Relaxed structures: Mo6MnTe6

One point defect at a time was put into Mo6MnTe6: Te-on-Mo antisite (site 2 of 3); Mo interstitial; O interstitial. The perfect cell has 26 atoms. Its lattice was held, and the atoms relaxed.

Mo6MnTe6 (C2/m), spin-polarized, not the ground state, relaxed in r2SCAN+rVV10:
{"group": "C2/m", "cell": {"a": 17.854, "b": 4.549, "c": 9.332, "beta": 121.3}, "sites": [["Mn", "2a", 0, 0, 0], ["Mo", "4i", 0.1511, 0, 0.9285], ["Mo", "4i", 0.1875, 0.5, 0.8114], ["Mo", "4i", 0.2128, 0.5, 0.1153], ["Te", "4i", 0.0342, 0.5, 0.828], ["Te", "4i", 0.1191, 0, 0.6003], ["Te", "4i", 0.1756, 0, 0.2587]]}

Mo6MnTe6 (C2/m), spin-polarized, not the ground state, relaxed in rVV10:
{"group": "C2/m", "cell": {"a": 17.858, "b": 4.615, "c": 9.351, "beta": 121.09}, "sites": [["Mn", "2a", 0, 0, 0], ["Mo", "4i", 0.1494, 0, 0.9276], ["Mo", "4i", 0.1871, 0.5, 0.8092], ["Mo", "4i", 0.2117, 0.5, 0.1165], ["Te", "4i", 0.032, 0.5, 0.8245], ["Te", "4i", 0.1184, 0, 0.5963], ["Te", "4i", 0.1743, 0, 0.2619]]}

A neutral Te-on-Mo antisite (site 2 of 3) in Mo6MnTe6 (C2/m), 26-atom cell, spin-polarized, not the ground state, relaxed in r2SCAN+rVV10:
26
Lattice="-8.9259 2.2745 0.1524 0 9.0982 0 -4.2146 -2.2745 -7.9029" pbc="T T T"
Mn -4.279 2.549 -7.874
Mn -4.265 6.628 -7.874
Mo -7.191 2.236 -7.253
Mo -7.209 6.852 -7.266
Mo -9.85 2.286 -6.91
Mo -9.869 6.807 -6.935
Te -5.609 -0.012 -6.518
Mo -8.415 -0.013 -6.354
Mo -8.434 4.551 -6.212
Te -5.56 4.556 -6.118
Te -11.192 9.097 -5.756
Te -11.2 4.537 -5.744
Te -8.234 2.252 -4.643
Te -8.273 6.839 -4.646
Te -5.22 6.828 -3.25
Te -4.888 2.269 -3.149
Te -1.843 0.266 -2.093
Te -1.828 4.274 -2.086
Mo -4.674 4.509 -1.492
Mo -4.671 9.137 -1.495
Te -7.516 9.125 -1.273
Te -7.487 4.526 -1.176
Mo -3.212 2.273 -0.888
Te -3.351 6.811 -0.8
Mo -5.858 2.276 -0.507
Mo -5.988 6.818 -0.501

A neutral Te-on-Mo antisite (site 2 of 3) in Mo6MnTe6 (C2/m), 26-atom cell, spin-polarized, not the ground state, relaxed in rVV10:
26
Lattice="-8.928 2.3076 0.1408 0 9.2305 0 -4.2265 -2.3076 -7.9428" pbc="T T T"
Mn -4.281 2.659 -7.915
Mn -4.295 6.598 -7.898
Mo -7.176 2.263 -7.283
Mo -7.204 6.961 -7.295
Mo -9.919 6.918 -6.974
Mo -9.888 2.312 -6.949
Te -5.605 -0.014 -6.523
Mo -8.445 -0.011 -6.363
Mo -8.453 4.623 -6.267
Te -5.547 4.616 -6.113
Te -11.26 4.599 -5.774
Te -11.26 9.243 -5.773
Te -8.26 2.302 -4.642
Te -8.317 6.928 -4.644
Te -5.202 6.937 -3.313
Te -4.896 2.299 -3.192
Te -1.789 0.291 -2.109
Te -1.778 4.319 -2.108
Mo -4.666 4.573 -1.522
Mo -4.657 9.271 -1.516
Te -7.546 9.253 -1.342
Te -7.507 4.605 -1.212
Mo -3.197 2.31 -0.891
Te -3.275 6.906 -0.848
Mo -5.9 2.314 -0.521
Mo -5.984 6.922 -0.523

A neutral Mo interstitial in Mo6MnTe6 (C2/m), 26-atom cell, spin-polarized, not the ground state, relaxed in r2SCAN+rVV10 (doubtful):
27
Lattice="-8.9259 2.2745 0.1524 0 9.0982 0 -4.2146 -2.2745 -7.9029" pbc="T T T"
Mo -13.065 1.18 -7.678
Mn -13.069 3.877 -7.672
Mn -13.064 7.742 -7.671
Mo -7.236 2.312 -7.07
Mo -7.163 6.861 -7.057
Mo -9.979 2.31 -6.94
Mo -9.922 6.856 -6.948
Mo -8.556 0.033 -6.342
Mo -8.539 4.586 -6.232
Te -5.712 0.116 -5.984
Te -5.763 4.46 -6.011
Te -11.306 4.664 -5.819
Te -11.389 9.1 -5.827
Te -8.487 2.269 -4.579
Te -8.422 6.899 -4.582
Te -4.561 2.305 -3.017
Te -4.537 6.864 -3.021
Te -1.61 -0.002 -1.772
Te -1.697 4.663 -1.766
Te -7.297 4.674 -1.632
Te -7.227 9.004 -1.574
Mo -4.472 4.57 -1.32
Mo -4.439 9.149 -1.311
Mo -3.032 2.304 -0.67
Mo -5.85 2.316 -0.55
Mo -3.072 6.859 -0.637
Mo -5.764 6.855 -0.52

A neutral Mo interstitial in Mo6MnTe6 (C2/m), 26-atom cell, spin-polarized, not the ground state, relaxed in rVV10 (doubtful):
27
Lattice="-8.928 2.3076 0.1408 0 9.2305 0 -4.2265 -2.3076 -7.9428" pbc="T T T"
Mn -4.204 1.504 -7.857
Mo -13.08 1.18 -7.708
Mn -13.037 7.95 -7.715
Mo -7.195 2.344 -7.112
Mo -7.122 6.961 -7.097
Mo -10.043 2.346 -6.973
Mo -9.982 6.961 -6.984
Mo -8.563 0.036 -6.418
Mo -8.554 4.656 -6.268
Te -5.723 4.538 -6.061
Te -5.675 0.092 -5.935
Te -11.376 4.731 -5.871
Te -11.432 9.255 -5.793
Te -8.489 2.301 -4.605
Te -8.436 7.005 -4.605
Te -4.556 6.96 -3.058
Te -4.55 2.343 -3.036
Te -1.569 0 -1.832
Te -1.648 4.746 -1.795
Te -7.354 4.727 -1.699
Te -7.282 9.137 -1.602
Mo -4.475 4.639 -1.321
Mo -4.441 9.282 -1.314
Mo -2.951 2.336 -0.687
Mo -3.045 6.967 -0.661
Mo -5.917 2.355 -0.558
Mo -5.807 6.954 -0.535

A neutral O interstitial in Mo6MnTe6 (C2/m), 26-atom cell, spin-polarized, not the ground state, relaxed in r2SCAN+rVV10:
27
Lattice="-8.9259 2.2745 0.1524 0 9.0982 0 -4.2146 -2.2745 -7.9029" pbc="T T T"
Mn -4.304 -1.809 -7.888
Mn -4.27 2.724 -7.899
Mo -7.307 2.236 -7.197
Mo -7.343 6.792 -7.177
Mo -9.938 2.253 -6.921
Mo -9.996 6.802 -6.884
Te -5.751 4.558 -6.384
Te -5.758 -0.02 -6.339
Mo -8.611 4.484 -6.296
Mo -8.592 -0.112 -6.203
Te -11.36 4.448 -5.776
Te -11.385 9.084 -5.787
Te -8.402 6.651 -4.585
Te -7.88 2.472 -4.538
O -8.661 0.68 -4.335
Te -4.783 2.228 -3.066
Te -4.895 6.795 -3.088
Te -1.914 -0.093 -1.936
Te -1.914 4.48 -1.941
Mo -4.688 4.513 -1.406
Mo -4.7 9.066 -1.387
Te -7.497 4.553 -1.324
Te -7.509 9.111 -1.31
Mo -3.264 2.205 -0.761
Mo -3.287 6.75 -0.797
Mo -5.898 2.223 -0.483
Mo -5.935 6.776 -0.501

A neutral O interstitial in Mo6MnTe6 (C2/m), 26-atom cell, spin-polarized, not the ground state, relaxed in rVV10:
27
Lattice="-8.928 2.3076 0.1408 0 9.2305 0 -4.2265 -2.3076 -7.9428" pbc="T T T"
Mn -4.265 3.048 -7.924
Mo -7.3 2.24 -7.171
Mo -7.335 6.861 -7.173
Mo -10 2.247 -6.992
Mo -10.06 6.863 -6.971
Mo -8.657 4.529 -6.317
Te -5.764 4.623 -6.291
Mo -8.672 -0.126 -6.237
Te -5.803 -0.035 -6.22
Te -11.457 4.462 -5.88
Te -11.523 9.159 -5.932
Te -8.505 6.739 -4.589
Te -7.949 2.528 -4.486
O -8.872 0.729 -4.391
Te -4.676 2.238 -3.116
Te -4.784 6.852 -3.141
Te -1.813 -0.141 -1.911
Te -1.798 4.5 -1.87
Te -7.473 9.223 -1.479
Mo -4.621 4.543 -1.422
Te -7.471 4.614 -1.448
Mo -4.632 9.162 -1.419
Mo -3.215 6.823 -0.77
Mo -3.195 2.213 -0.73
Mo -5.903 2.232 -0.552
Mo -5.932 6.853 -0.564
Mn -0.141 0.775 0.001
